Relaxed structures: Pm-3m LaB6(111) on P63/mmc InGaO3(0001)

2 cells of LaB6(111) on 6 of InGaO3(0001), with [10-1] along [01-10]; the film is strained by −1.9% and −1.9% in the plane and +1.4% along its normal. The learned potential PET-MAD placed the film on the substrate, for up to three pairs of terminations. DFT then relaxed up to 6 Å on each side of the interface, with the rest of the substrate held and the rest of the film rigid, and the same atoms of each slab alone.

The interface (60 B, 18 Ga, 18 In, 10 La and 54 O atoms), relaxed in r2SCAN+rVV10:
160
Lattice="-4.9823 -2.8765 0 4.9823 -8.6296 0 0 0 44.8" pbc="T T F"
O 1.264 -8.862 6.923
O -0.396 -5.986 6.923
O -2.057 -3.109 6.923
Ga 0.373 -7.459 7.623
Ga -1.288 -4.582 7.623
Ga -2.949 -1.706 7.623
O 0.043 -7.645 9.405
O -1.617 -4.769 9.405
O -3.278 -1.892 9.405
O 3.28 -7.694 9.487
O 1.619 -4.818 9.487
O -0.042 -1.941 9.487
In 3.279 -5.777 10.443
In 1.618 -2.9 10.443
In -0.042 -0.024 10.443
In 1.691 -8.611 10.599
In 0.03 -5.734 10.599
In -1.631 -2.858 10.599
O 0.01 -9.581 11.53
O -1.651 -6.705 11.53
O -3.312 -3.828 11.53
O 3.31 -9.593 11.606
O 1.65 -6.716 11.606
O -0.011 -3.84 11.606
Ga 0 -9.588 13.524
O 1.661 -8.629 13.524
Ga -1.661 -6.712 13.524
Ga 1.661 -6.712 13.524
O 0 -5.753 13.524
O 3.321 -5.753 13.524
Ga -3.322 -3.835 13.524
Ga 0 -3.835 13.524
O -1.661 -2.876 13.524
O 1.661 -2.876 13.524
Ga -1.661 -0.959 13.524
O 0 0 13.524
O 0 -9.588 15.479
O -1.661 -6.712 15.479
O 1.661 -6.712 15.479
O -3.322 -3.835 15.479
O 0 -3.835 15.479
O -1.661 -0.959 15.479
In 1.661 -8.629 16.53
In 0 -5.753 16.53
In 3.321 -5.753 16.53
In -1.661 -2.876 16.53
In 1.661 -2.876 16.53
In 0 0 16.53
O 0 -7.671 17.582
O 3.322 -7.671 17.582
O -1.661 -4.794 17.582
O 1.661 -4.794 17.582
O -3.321 -1.918 17.582
O 0 -1.918 17.582
O 1.661 -8.629 19.537
Ga 0 -7.671 19.537
Ga 3.322 -7.671 19.537
O 0 -5.753 19.537
O 3.321 -5.753 19.537
Ga -1.661 -4.794 19.537
Ga 1.661 -4.794 19.537
O -1.661 -2.876 19.537
O 1.661 -2.876 19.537
Ga -3.321 -1.918 19.537
Ga 0 -1.918 19.537
O 0 0 19.537
O 1.634 -4.807 21.411
O 0.063 -7.706 21.496
O 3.333 -7.7 21.529
O -1.664 -4.735 21.514
O -0.01 -1.899 21.523
O 1.594 -10.555 21.6
In 3.324 -5.782 22.357
In 1.646 -2.887 22.38
In -0.059 -5.793 22.452
In -1.636 -2.822 22.633
In 1.694 -8.611 22.691
In 4.964 -8.618 22.699
O -1.791 -6.878 23.54
O 3.335 -9.574 23.649
O 1.606 -6.474 23.624
O 0.188 -4.012 23.651
O -3.262 -3.904 23.684
O -0.041 -9.36 23.843
Ga 1.73 -4.759 24.676
Ga -0.23 -8.437 25.497
Ga -2.952 -4.282 25.457
O 1.855 -3.22 25.712
O 2.836 -5.735 25.929
O -0.238 -0.627 26.414
B 0.645 -7.315 27.101
B 2.143 -6.34 27.152
B -2.945 -3.441 27.329
B -4.38 -2.569 27.256
B 0.553 -5.666 27.436
B 0.537 -1.424 27.392
La 2.735 -9.238 27.803
La -2.218 -6.472 27.796
B -0.082 -10.118 28.302
B -0.067 -8.365 28.299
B 3.384 -6.392 28.33
B -0.11 -4.433 28.282
B -1.603 -3.491 28.31
B -0.089 -2.635 28.325
B 0.446 -9.275 29.732
B -1.091 -4.388 29.744
B 0.428 -3.513 29.737
B -1.054 -8.373 29.761
B 3.902 -7.236 29.758
B -1.085 -2.651 29.762
La 1.083 -6.371 30.241
La -3.894 -3.522 30.214
B 1.744 -9.261 30.753
B 3.249 -8.381 30.758
B -1.723 -7.259 30.774
B -1.74 -5.511 30.761
B 1.739 -3.512 30.753
B -1.726 -1.502 30.758
B 2.241 -10.131 32.188
B 3.75 -9.254 32.194
B 2.237 -8.382 32.189
B -1.234 -6.377 32.197
B -2.749 -5.508 32.192
B 2.237 -4.376 32.194
La -0.58 -9.255 32.708
La -0.58 -3.502 32.708
B 1.574 -7.255 33.2
B 0.093 -6.369 33.19
B 1.565 -5.507 33.194
B -3.408 -4.378 33.2
B -3.417 -2.631 33.194
B 0.093 -0.616 33.19
B 0.577 -7.247 34.644
B 2.082 -6.379 34.642
B 0.578 -5.51 34.647
B -2.9 -3.503 34.642
B -4.404 -2.633 34.647
B 0.577 -1.494 34.644
La 2.743 -9.259 35.113
La -2.239 -6.383 35.113
B -0.085 -10.116 35.642
B -0.088 -8.395 35.641
B 3.406 -6.38 35.641
B -0.085 -4.363 35.642
B -1.576 -3.504 35.641
B -0.088 -2.642 35.641
B 0.4 -9.255 37.12
B -1.073 -8.409 37.124
B 3.91 -7.232 37.12
B -1.072 -4.355 37.12
B 0.4 -3.502 37.12
B -1.073 -2.656 37.124
La 1.074 -6.385 37.475
La -3.908 -3.508 37.475
B 1.816 -9.255 37.899
B 3.205 -8.457 37.905
B -1.782 -7.18 37.902
B -1.777 -5.581 37.905
B 1.816 -3.502 37.899
B -1.782 -1.427 37.902

The strained slab of Pm-3m LaB6(111) alone (60 B and 10 La atoms), relaxed in r2SCAN+rVV10:
70
Lattice="-4.9823 -2.8765 0 4.9823 -8.6296 0 0 0 24" pbc="T T F"
B 0.601 -7.216 6.731
B 1.991 -6.413 6.732
B 0.598 -5.607 6.744
B -2.991 -3.537 6.732
B -4.384 -2.73 6.744
B 0.601 -1.463 6.731
La 2.72 -9.281 7.203
La -2.263 -6.404 7.203
B -0.098 -10.153 7.583
B -0.101 -8.42 7.571
B 3.385 -6.407 7.572
B -0.098 -4.4 7.583
B -1.598 -3.53 7.572
B -0.101 -2.667 7.571
B 0.407 -9.278 9.033
B -1.106 -8.406 9.032
B 3.874 -7.276 9.034
B -1.108 -4.399 9.034
B 0.407 -3.525 9.033
B -1.106 -2.653 9.032
La 1.056 -6.399 9.559
La -3.926 -3.523 9.559
B 1.707 -9.277 10.057
B 3.223 -8.401 10.058
B -1.756 -7.28 10.057
B -1.759 -5.524 10.058
B 1.707 -3.524 10.057
B -1.756 -1.527 10.057
B 2.213 -10.15 11.489
B 3.728 -9.276 11.489
B 2.213 -8.405 11.492
B -1.254 -6.4 11.489
B -2.769 -5.529 11.492
B 2.213 -4.397 11.489
La -0.604 -9.276 12.012
La -0.604 -3.523 12.012
B 1.55 -7.277 12.504
B 0.069 -6.391 12.494
B 1.541 -5.529 12.498
B -3.432 -4.4 12.504
B -3.442 -2.652 12.498
B 0.069 -0.638 12.494
B 0.553 -7.269 13.948
B 2.058 -6.401 13.946
B -2.925 -3.525 13.946
B 0.553 -1.516 13.948
B 0.554 -5.532 13.951
B -4.428 -2.655 13.951
La 2.719 -9.281 14.417
La -2.263 -6.405 14.417
B -0.11 -10.137 14.946
B -0.112 -8.416 14.944
B 3.382 -6.402 14.945
B -0.109 -4.384 14.946
B -1.6 -3.526 14.945
B -0.112 -2.663 14.944
B 0.376 -9.277 16.424
B -1.097 -8.43 16.427
B 3.886 -7.254 16.424
B -1.097 -4.377 16.424
B 0.376 -3.524 16.424
B -1.097 -2.677 16.427
La 1.05 -6.406 16.779
La -3.933 -3.53 16.779
B 1.792 -9.277 17.203
B 3.181 -8.479 17.209
B -1.806 -7.202 17.206
B -1.801 -5.603 17.209
B 1.792 -3.524 17.203
B -1.806 -1.449 17.206
